Relaxed structures: Fd-3m LiGa(111) on P63/mmc MnAs(10-10)

5 cells of LiGa(111) on 4 of MnAs(10-10), with [1-21] along [1-210]; the film is strained by +4.8% and −0.6% in the plane and −0.3% along its normal. The learned potential PET-MAD placed the film on the substrate, for up to three pairs of terminations. DFT then relaxed up to 6 Å on each side of the interface, with the rest of the substrate held and the rest of the film rigid, and the same atoms of each slab alone.

The interface (32 As, 40 Ga, 40 Li and 32 Mn atoms), relaxed in r2SCAN+rVV10:
144
Lattice="-7.472 0 0 -3.736 -11.3716 0 0 0 40.32" pbc="T T F"
As -7.472 -9.95 6.983
As -3.736 -9.95 6.983
As -7.472 -4.264 6.983
As -3.736 -4.264 6.983
Mn -9.34 -8.529 8.061
Mn -5.604 -8.529 8.061
Mn -5.604 -5.686 8.061
Mn -1.868 -5.686 8.061
Mn -5.604 -2.843 8.061
Mn -1.868 -2.843 8.061
Mn -5.604 0 8.061
Mn -1.868 0 8.061
As -7.472 -7.107 9.14
As -3.736 -7.107 9.14
As -7.472 -1.421 9.14
As -3.736 -1.421 9.14
As -9.34 -9.95 10.218
As -5.604 -9.95 10.218
As -5.604 -4.264 10.218
As -1.868 -4.264 10.218
Mn -7.472 -8.529 11.297
Mn -3.736 -8.529 11.297
Mn -7.472 -5.686 11.297
Mn -3.736 -5.686 11.297
Mn -7.472 -2.843 11.297
Mn -3.736 -2.843 11.297
Mn -3.736 0 11.297
Mn 0 0 11.297
As -9.34 -7.107 12.375
As -5.604 -7.107 12.375
As -5.604 -1.421 12.375
As -1.868 -1.421 12.375
As -7.472 -9.95 13.454
As -3.736 -9.95 13.454
As -7.472 -4.264 13.454
As -3.736 -4.264 13.454
Mn -5.621 -11.37 14.539
Mn -9.375 -8.534 14.514
Mn -5.566 -8.525 14.515
Mn -5.596 -5.671 14.538
Mn -1.882 -5.672 14.53
Mn -5.58 -2.834 14.533
Mn -1.89 -2.84 14.535
Mn -5.585 -0.008 14.536
As -7.477 -7.132 15.46
As -7.474 -1.445 15.541
As -3.736 -7.085 15.613
As -3.738 -1.44 15.64
As -9.33 -9.939 16.69
As -5.588 -9.913 16.696
As -5.577 -4.203 16.712
As -1.881 -4.225 16.727
Mn -7.473 -5.697 17.479
Mn -7.494 -8.481 17.595
Mn -0.007 0.001 17.595
Mn -7.504 -2.8 17.724
Mn -7.447 -11.364 17.752
Mn -3.694 -8.471 17.79
Mn -3.707 -5.684 17.817
Mn -3.706 -2.81 17.963
As -9.244 -7.145 18.82
As -5.765 -7.014 18.792
As -1.806 -1.294 18.821
As -5.729 -1.378 18.866
Li -9.138 -9.973 19.425
Li -5.614 -9.598 19.372
Li -5.766 -4.385 19.384
Li -8.965 -4.587 19.463
Li -0.157 -0.11 20.384
Ga -7.361 -2.698 20.676
Ga -3.475 -4.116 20.914
Ga -3.366 -8.839 21.035
Li -4.574 -6.526 20.96
Ga -7.092 -10.905 21.05
Ga -7.13 -6.583 21.088
Li -4.8 -1.811 21.184
Ga -2.154 -6.438 21.809
Ga -2.175 -1.913 21.859
Ga -5.821 -8.753 22
Ga -9.517 -10.829 22.092
Ga -5.799 -4.344 22.052
Li -8.321 -8.602 22.726
Li -8.39 -4.256 22.691
Li -4.66 -10.953 22.886
Li -6.851 -1.849 23.309
Li -3.501 -8.314 23.578
Li -6.666 -6.504 23.626
Li -3.498 -4.15 23.59
Li -3.539 0 23.6
Ga -9.509 -6.381 24.549
Ga -9.637 -10.888 24.612
Ga -5.894 -8.872 24.589
Ga -5.892 -4.143 24.622
Ga -2.034 -1.949 24.556
Ga -4.592 -10.988 25.473
Ga -8.328 -8.714 25.473
Ga -4.592 -6.44 25.473
Ga -8.328 -4.165 25.473
Ga -4.592 -1.891 25.473
Li -7.088 -10.989 26.354
Li -3.352 -8.714 26.354
Li -7.088 -6.44 26.354
Li -3.351 -4.166 26.354
Li -7.088 -1.891 26.354
Li -9.581 -10.989 27.236
Li -5.845 -8.714 27.236
Li -9.581 -6.44 27.236
Li -5.845 -4.166 27.236
Li -2.108 -1.891 27.236
Ga -4.605 -10.989 28.118
Ga -8.341 -8.714 28.118
Ga -4.605 -6.44 28.118
Ga -8.341 -4.166 28.118
Ga -4.605 -1.891 28.118
Ga -7.115 -10.992 29.017
Ga -3.379 -8.717 29.017
Ga -7.115 -6.443 29.017
Ga -3.379 -4.169 29.017
Ga -7.115 -1.894 29.017
Li -9.649 -10.993 29.861
Li -5.912 -8.719 29.861
Li -2.176 -6.445 29.861
Li -5.912 -4.17 29.861
Li -2.176 -1.896 29.861
Li -4.728 -10.992 30.815
Li -8.464 -8.718 30.815
Li -4.728 -6.443 30.815
Li -8.464 -4.169 30.815
Li -4.728 -1.895 30.815
Ga -7.25 -10.992 31.811
Ga -3.514 -8.718 31.811
Ga -7.25 -6.443 31.811
Ga -3.514 -4.169 31.811
Ga -7.25 -1.895 31.811
Ga -9.751 -10.989 32.519
Ga -6.015 -8.715 32.519
Ga -2.279 -6.441 32.519
Ga -6.015 -4.166 32.519
Ga -2.279 -1.892 32.519
Li -4.814 -10.988 33.531
Li -8.551 -8.714 33.531
Li -4.814 -6.439 33.531
Li -8.551 -4.165 33.531
Li -4.814 -1.891 33.531

The strained slab of Fd-3m LiGa(111) alone (40 Ga and 40 Li atoms), relaxed in r2SCAN+rVV10:
80
Lattice="-7.472 0 0 -3.736 -11.3716 0 0 0 26.88" pbc="T T F"
Li -4.505 -11.05 6.562
Li -8.24 -8.779 6.563
Li -4.505 -6.504 6.561
Li -8.24 -4.228 6.562
Li -4.504 -1.958 6.562
Ga -7.044 -11.047 7.646
Ga -3.308 -8.772 7.646
Ga -7.044 -6.498 7.645
Ga -3.308 -4.224 7.646
Ga -7.044 -1.949 7.645
Ga -9.533 -11.026 8.38
Ga -5.797 -8.753 8.382
Ga -9.533 -6.478 8.38
Ga -5.797 -4.204 8.383
Ga -2.061 -1.93 8.381
Li -4.58 -11.037 9.344
Li -8.318 -8.759 9.344
Li -4.58 -6.486 9.343
Li -8.319 -4.213 9.344
Li -4.581 -1.934 9.344
Li -7.125 -11.045 10.331
Li -3.39 -8.775 10.33
Li -7.125 -6.499 10.329
Li -3.391 -4.224 10.33
Li -7.126 -1.953 10.33
Ga -9.67 -11.054 11.17
Ga -5.934 -8.778 11.171
Ga -2.198 -6.505 11.17
Ga -5.934 -4.231 11.171
Ga -2.198 -1.956 11.17
Ga -4.688 -11.034 12.117
Ga -8.424 -8.76 12.117
Ga -4.688 -6.485 12.117
Ga -8.424 -4.211 12.117
Ga -4.687 -1.937 12.117
Li -7.183 -11.034 12.998
Li -3.447 -8.76 12.998
Li -7.183 -6.486 12.998
Li -3.447 -4.211 12.998
Li -7.183 -1.937 12.998
Li -9.676 -11.034 13.88
Li -5.94 -8.76 13.88
Li -2.204 -6.486 13.88
Li -5.94 -4.211 13.88
Li -2.204 -1.937 13.88
Ga -4.7 -11.034 14.762
Ga -8.436 -8.76 14.762
Ga -4.7 -6.486 14.762
Ga -8.436 -4.212 14.762
Ga -4.7 -1.937 14.762
Ga -7.21 -11.037 15.661
Ga -3.474 -8.763 15.661
Ga -7.21 -6.489 15.661
Ga -3.474 -4.215 15.661
Ga -7.21 -1.94 15.661
Li -9.744 -11.039 16.505
Li -6.008 -8.765 16.505
Li -2.272 -6.49 16.505
Li -6.008 -4.216 16.505
Li -2.272 -1.942 16.505
Li -4.824 -11.038 17.459
Li -8.56 -8.763 17.459
Li -4.824 -6.489 17.459
Li -8.56 -4.215 17.459
Li -4.824 -1.94 17.459
Ga -7.345 -11.038 18.455
Ga -3.609 -8.763 18.455
Ga -7.345 -6.489 18.455
Ga -3.609 -4.215 18.455
Ga -7.345 -1.94 18.455
Ga -9.846 -11.035 19.163
Ga -6.11 -8.761 19.163
Ga -2.374 -6.487 19.163
Ga -6.11 -4.212 19.163
Ga -2.374 -1.938 19.163
Li -4.91 -11.034 20.175
Li -8.646 -8.759 20.175
Li -4.91 -6.485 20.175
Li -8.646 -4.211 20.175
Li -4.91 -1.937 20.175
